Relaxed structures from a DFT study of the aqueous equilibrium [Co(C6H5O7)(H2O)3]⁻ ⇌ [Co(C6H5O7)(OH)(H2O)2]²⁻ + H⁺; ligand, in any protonation state: citrate

They can include metastable forms and fragments. Learned potentials proposed many of the starting structures.

A dissolved species (6 C, 1 Co, 8 H and 9 O atoms, charge -2, quartet), relaxed in B3LYP-D4 in a continuum of water:
24
pbc="F F F"
Co 1.576 0.422 1.141
O 0.621 -0.843 -0.379
C -0.654 -0.226 -0.601
C -0.455 0.95 -1.565
C 0.571 2.036 -1.223
O 1.412 1.868 -0.271
O 0.56 3.061 -1.935
C -1.608 -1.261 -1.219
C -1.766 -2.54 -0.387
O -2.852 -3.165 -0.45
O -0.757 -2.912 0.298
C -1.222 0.285 0.76
O -0.38 0.425 1.715
O -2.432 0.548 0.848
H -1.422 1.444 -1.739
H -0.14 0.536 -2.538
H -1.194 -1.562 -2.197
H -2.59 -0.811 -1.405
O 2.945 -0.867 1.511
O 2.344 1.834 2.571
H 0.383 -1.745 -0.015
H 2.859 -1.692 1.012
H 1.873 2.683 2.575
H 2.329 1.532 3.493

A dissolved species (6 C, 1 Co, 10 H and 10 O atoms, charge -2, quartet), relaxed in B3LYP-D4 in a continuum of water:
27
pbc="F F F"
Co 1.351 0.765 -0.321
O -0.121 -0.792 -0.527
C -1.202 -0.437 0.349
C -2.47 -1.17 -0.117
C -2.844 -0.899 -1.581
O -1.882 -0.692 -2.393
O -4.054 -0.927 -1.907
C -0.83 -0.87 1.772
C 0.454 -0.316 2.399
O 0.582 -0.45 3.635
O 1.355 0.216 1.664
C -1.415 1.109 0.31
O -0.433 1.812 -0.101
O -2.501 1.574 0.703
H -3.316 -0.924 0.536
H -2.288 -2.254 -0.026
H -1.665 -0.642 2.45
H -0.719 -1.968 1.771
O 2.684 2.409 0.178
O 3.311 -0.599 -0.655
O 1.779 0.826 -2.25
H -0.544 -0.774 -1.438
H 3.299 2.19 0.897
H 3.251 2.676 -0.564
H 3.037 -0.251 -1.54
H 4.124 -0.121 -0.431
H 1.058 0.506 -2.81

A dissolved species (6 C, 1 Co, 12 H and 11 O atoms, charge -2, quartet), relaxed in B3LYP-D4 in a continuum of water:
30
pbc="F F F"
Co 1.702 0.08 0.415
O -0.288 -0.524 -0.148
C -1.183 0.589 -0.325
C -1.195 0.983 -1.824
C -1.147 -0.239 -2.747
O -2.224 -0.79 -3.081
O 0.005 -0.633 -3.121
C -2.573 0.183 0.19
C -2.574 -0.33 1.636
O -3.52 -0.028 2.392
O -1.595 -1.086 1.975
C -0.63 1.825 0.441
O 0.615 1.814 0.718
O -1.401 2.77 0.69
H -2.1 1.572 -2.021
H -0.32 1.613 -2.036
H -3.267 1.025 0.091
H -2.951 -0.637 -0.443
O 2.05 0.182 -1.68
O 1.099 -0.524 2.437
O 3.597 0.501 0.873
O 2.887 -1.96 0.337
H -0.654 -0.997 0.658
H 2.825 -0.321 -1.972
H 1.278 -0.126 -2.256
H 0.132 -0.699 2.484
H 1.528 -1.321 2.784
H 3.697 0.886 1.755
H 2.689 -2.531 1.095
H 3.518 -1.275 0.681

A dissolved species (6 C, 1 Co, 6 H and 8 O atoms, charge -2, quartet), relaxed in B3LYP-D4 in a continuum of water:
21
pbc="F F F"
Co -0.01 2.308 0.294
O 0.231 0.391 1.019
C -0.019 -0.447 -0.134
C 0.578 -1.834 0.146
C 2.058 -1.804 0.547
O 2.456 -0.776 1.195
O 2.782 -2.782 0.26
C -1.537 -0.553 -0.339
C -2.378 0.72 -0.507
O -3.56 0.569 -0.87
O -1.881 1.875 -0.245
C 0.65 0.201 -1.391
O 0.908 -0.512 -2.372
O 0.867 1.464 -1.334
H 0.435 -2.49 -0.721
H 0.025 -2.278 0.991
H -1.734 -1.198 -1.208
H -1.956 -1.076 0.537
O 0.601 3.942 0.978
H 1.183 0.135 1.28
H 0.3 4.146 1.875

A dissolved species (6 C, 1 Co, 8 H and 9 O atoms, charge -2, quartet), relaxed in B3LYP-D4 in a continuum of water:
24
pbc="F F F"
Co 0.131 0.637 -1.866
O -0.445 0.974 0.225
C -0.085 -0.244 0.89
C -0.887 -0.355 2.198
C -2.407 -0.283 2.003
O -2.832 0.44 1.043
O -3.145 -0.901 2.807
C 1.417 -0.195 1.197
C 2.408 0.069 0.058
O 3.619 -0.067 0.326
O 1.997 0.44 -1.098
C -0.405 -1.453 -0.043
O -0.553 -1.192 -1.288
O -0.481 -2.591 0.449
H -0.62 -1.275 2.732
H -0.603 0.494 2.843
H 1.717 -1.131 1.691
H 1.584 0.61 1.933
O 0.609 0.018 -3.869
O -0.732 2.24 -2.471
H -1.441 1.013 0.333
H 1.029 0.709 -4.407
H 1.206 -0.745 -3.927
H -1.082 2.789 -1.756

A dissolved species (6 C, 1 Co, 10 H and 10 O atoms, charge -2, quartet), relaxed in B3LYP-D4 in a continuum of water:
27
pbc="F F F"
Co -1.215 -1.166 -0.003
O 0.37 -0.029 0.905
C 0.724 1.013 -0.018
C 1.422 2.139 0.762
C 0.599 2.693 1.933
O 0.743 3.897 2.252
O -0.167 1.873 2.539
C 1.678 0.426 -1.065
C 1.188 -0.745 -1.923
O 1.87 -1.028 -2.934
O 0.153 -1.407 -1.578
C -0.561 1.547 -0.724
O -1.588 0.796 -0.692
O -0.507 2.652 -1.299
H 1.704 2.954 0.085
H 2.354 1.73 1.19
H 2.579 0.069 -0.539
H 2.01 1.227 -1.742
O -0.521 -3.245 0.492
O -2.695 -2.127 -1.337
O -2.407 -1.221 1.552
H 0.035 0.474 1.708
H 0.282 -3.413 -0.028
H -0.241 -3.326 1.417
H -2.256 -2.538 -2.099
H -3.174 -2.852 -0.906
H -2.377 -0.393 2.051

A dissolved species (6 C, 1 Co, 12 H and 11 O atoms, charge -2, quartet), relaxed in B3LYP-D4 in a continuum of water:
30
pbc="F F F"
Co 1.688 0.141 0.474
O -0.282 -0.548 -0.068
C -1.206 0.528 -0.313
C -1.219 0.836 -1.832
C -1.121 -0.434 -2.684
O -2.177 -1.039 -2.993
O 0.046 -0.808 -3.029
C -2.588 0.112 0.216
C -2.585 -0.32 1.689
O -1.587 -1.028 2.075
O -3.544 -0.003 2.421
C -0.694 1.82 0.386
O 0.547 1.858 0.676
O -1.493 2.757 0.572
H -2.143 1.381 -2.067
H -0.365 1.484 -2.074
H -3.304 0.928 0.068
H -2.939 -0.752 -0.372
O 2.047 0.165 -1.627
O 1.091 -0.358 2.538
O 3.562 0.644 0.932
O 2.846 -1.864 0.566
H -0.639 -0.983 0.762
H 2.843 -0.318 -1.894
H 1.291 -0.205 -2.189
H 0.129 -0.56 2.587
H 1.539 -1.132 2.912
H 3.644 1.07 1.796
H 3.527 -1.18 0.787
H 3.086 -2.192 -0.314

A dissolved species with 12 outer waters (6 C, 1 Co, 34 H and 22 O atoms, charge -2, quartet), relaxed in B3LYP-D4 in a continuum of water:
63
pbc="F F F"
Co 1.398 0.447 -0.305
O -0.038 -1.143 0.038
C -1.204 -0.552 0.634
C -2.417 -1.464 0.38
C -2.66 -1.736 -1.101
O -1.637 -1.976 -1.817
O -3.84 -1.732 -1.54
C -0.961 -0.427 2.141
C 0.273 0.333 2.617
O 0.367 0.509 3.86
O 1.152 0.74 1.795
C -1.439 0.86 0.015
O -0.46 1.404 -0.577
O -2.567 1.38 0.16
H -3.312 -1.038 0.845
H -2.217 -2.436 0.862
H -1.84 0.038 2.612
H -0.884 -1.441 2.565
O 2.537 2.306 -0.347
O 3.227 -0.641 0.232
O 1.728 0.068 -2.241
H -0.366 -1.553 -0.813
H 3.342 2.26 0.191
H 2.845 2.418 -1.283
H 3.598 -1.023 -0.6
H 3.95 -0.104 0.648
H 0.927 -0.128 -2.762
O -0.658 -0.508 -3.877
H -0.316 -1.135 -4.531
H -1.072 -1.074 -3.18
O 2.492 1.342 5.337
H 2.971 0.548 5.615
H 1.726 1.006 4.804
O 3.776 -1.52 -2.306
H 2.93 -0.967 -2.398
H 3.497 -2.441 -2.413
O -4.442 -1.937 -4.169
H -4.21 -1.898 -3.204
H -5.409 -1.886 -4.197
O -3.082 0.345 -5.07
H -3.63 -0.426 -4.802
H -2.203 0.139 -4.683
O -1.513 -0.397 5.628
H -1.204 -0.073 6.487
H -0.841 -0.069 4.98
O -5.994 -0.931 -0.057
H -6.726 -1.476 -0.381
H -5.207 -1.237 -0.573
O 1.829 -2.721 1.48
H 2.486 -2.065 1.164
H 1.009 -2.368 1.084
O 3.005 2.193 -3.009
H 2.508 1.326 -2.826
H 3.902 1.928 -3.264
O 3.23 2.239 2.793
H 2.461 1.744 2.415
H 3.171 2.026 3.75
O 5.125 0.822 1.51
H 5.625 1.43 0.945
H 4.507 1.399 2.035
O -2.813 3.993 -0.609
H -2.721 3.043 -0.342
H -3.713 4.236 -0.345

A dissolved species with 12 outer waters (6 C, 1 Co, 34 H and 22 O atoms, charge -2, quartet), relaxed in B3LYP-D4 in a continuum of water:
63
pbc="F F F"
Co 1.733 -0.186 0.037
O 0.342 -1.809 0.384
C -0.876 -1.25 0.896
C -2.038 -2.222 0.619
C -2.214 -2.563 -0.859
O -1.154 -2.773 -1.53
O -3.378 -2.64 -1.332
C -0.717 -1.066 2.407
C 0.451 -0.227 2.913
O 0.486 -0.027 4.157
O 1.331 0.224 2.116
C -1.137 0.133 0.224
O -0.159 0.662 -0.387
O -2.266 0.654 0.348
H -2.969 -1.823 1.033
H -1.815 -3.165 1.144
H -1.64 -0.636 2.822
H -0.608 -2.063 2.866
O 2.801 1.715 -0.064
O 3.552 -1.154 0.799
O 2.211 -0.67 -1.824
H 0.082 -2.257 -0.466
H 3.668 1.629 0.389
H 3.021 1.827 -1.022
H 3.977 -1.652 0.084
H 4.211 -0.468 1.067
H 1.428 -0.884 -2.361
O -0.207 -1.106 -3.434
H -0.119 -1.545 -4.293
H -0.601 -1.784 -2.832
O -4.785 -0.361 -0.424
H -3.959 0.052 -0.099
H -4.464 -1.228 -0.749
O -2.431 0.56 -3.393
H -3.095 -0.148 -3.557
H -1.577 0.071 -3.42
O -2.526 2.691 -5.09
H -2.547 2.338 -5.992
H -2.492 1.89 -4.508
O -0.13 2.784 -2.101
H 0.599 3.351 -1.811
H -0.114 2.017 -1.479
O -1.385 -1.04 5.874
H -1.098 -0.727 6.745
H -0.717 -0.673 5.244
O 4.985 1.043 1.529
H 5.914 1.291 1.644
H 4.485 1.383 2.321
O 3.199 1.879 3.305
H 2.501 1.332 2.866
H 3.191 1.541 4.227
O 3.189 1.517 -2.758
H 2.826 0.6 -2.474
H 4.112 1.366 -3.008
O -4.092 -1.653 -3.754
H -3.789 -2.117 -2.933
H -3.742 -2.182 -4.486
O 2.592 0.639 5.738
H 3.091 -0.172 5.917
H 1.831 0.353 5.171
O -2.626 3.184 -0.778
H -1.809 3.247 -1.314
H -2.534 2.298 -0.357

A dissolved species with 12 outer waters (6 C, 1 Co, 32 H and 21 O atoms, charge -2, quartet), relaxed in B3LYP-D4 in a continuum of water:
60
pbc="F F F"
Co 1.193 0.42 0.284
O 0.263 -0.706 -1.383
C -1.018 -0.093 -1.556
C -0.833 1.142 -2.446
C 0.211 2.178 -2.033
O 0.989 1.964 -1.04
O 0.278 3.224 -2.714
C -1.981 -1.088 -2.23
C -2.131 -2.408 -1.476
O -3.269 -2.935 -1.396
O -1.07 -2.908 -0.977
C -1.572 0.334 -0.165
O -0.766 0.277 0.82
O -2.752 0.729 -0.071
H -1.795 1.662 -2.56
H -0.545 0.798 -3.453
H -1.569 -1.33 -3.224
H -2.961 -0.622 -2.38
O 2.671 -0.839 0.33
O 1.728 1.576 1.951
H 0.068 -1.652 -1.142
H 2.684 -1.448 -0.421
H 0.952 1.861 2.503
H 2.404 1.17 2.561
O 2.652 3.665 0.321
H 2.446 3.095 1.092
H 2.081 3.251 -0.366
O -1.417 3.696 -4.81
H -1.089 4.515 -5.21
H -0.802 3.522 -4.055
O 5.147 2.759 -0.314
H 5.794 3.363 0.079
H 4.261 3.147 -0.089
O -0.389 2.466 3.375
H -1.285 2.315 2.981
H -0.436 2.079 4.262
O -5.043 -0.898 -0.562
H -4.321 -0.258 -0.403
H -4.56 -1.678 -0.908
O -1.032 -5.582 -0.196
H -2.001 -5.707 -0.117
H -0.973 -4.642 -0.481
O -1.025 -2.433 1.839
H -0.899 -1.474 1.721
H -1.05 -2.755 0.916
O -3.851 -5.286 -0.151
H -4.351 -5.803 -0.801
H -3.64 -4.432 -0.611
O 2.531 -2.02 2.708
H 2.585 -1.664 1.772
H 3.073 -2.822 2.712
O -2.91 2.093 2.33
H -2.901 1.603 1.47
H -3.36 2.93 2.14
O 3.676 0.409 3.402
H 3.318 -0.508 3.347
H 4.295 0.446 2.632
O 5.024 0.281 0.996
H 4.18 -0.131 0.66
H 5.089 1.15 0.539

A dissolved species with 12 outer waters (6 C, 1 Co, 32 H and 21 O atoms, charge -2, quartet), relaxed in B3LYP-D4 in a continuum of water:
60
pbc="F F F"
Co 1.031 0.817 1.258
O 0.67 -0.624 -0.339
C -0.546 -0.225 -0.983
C -0.247 0.977 -1.894
C 0.25 2.258 -1.226
O 1.12 2.177 -0.288
O -0.183 3.354 -1.647
C -1.09 -1.396 -1.808
C -1.28 -2.686 -1.01
O -2.069 -3.555 -1.469
O -0.612 -2.833 0.057
C -1.549 0.218 0.118
O -1.022 0.659 1.203
O -2.767 0.175 -0.109
H -1.143 1.212 -2.482
H 0.542 0.664 -2.599
H -0.367 -1.62 -2.61
H -2.033 -1.117 -2.293
O 2.567 -0.237 1.836
O 1.187 2.207 2.837
H 0.443 -1.517 0.044
H 3.017 -0.686 1.103
H 1.327 3.102 2.43
H 2.026 1.999 3.317
O -2.214 -5.929 -0.121
H -2.862 -6.451 -0.616
H -2.163 -5.066 -0.606
O -2.097 3.061 2.077
H -1.711 2.177 1.871
H -2.104 3.129 3.044
O 1.832 -2.432 3.127
H 2.113 -1.568 2.696
H 2.516 -2.624 3.784
O 3.547 1.177 3.811
H 3.343 0.582 3.027
H 4.315 1.702 3.544
O -2.944 3.57 -2.226
H -1.98 3.465 -2.084
H -3.351 3.262 -1.386
O 3.159 -1.91 -0.786
H 2.78 -2.646 -0.242
H 2.392 -1.32 -0.918
O 1.915 -3.853 0.752
H 1.004 -3.684 0.437
H 1.927 -3.433 1.646
O -0.969 5.057 0.491
H -0.709 4.546 -0.304
H -1.393 4.387 1.073
O 1.623 4.401 1.292
H 0.751 4.839 1.164
H 1.598 3.711 0.59
O -3.456 -3.157 -3.785
H -3.882 -4.009 -3.96
H -2.95 -3.297 -2.945
O 3.806 -2.972 -3.243
H 3.593 -2.582 -2.359
H 4.711 -2.683 -3.427
O -4.097 2.601 0.16
H -3.555 2.95 0.898
H -3.758 1.682 0.078
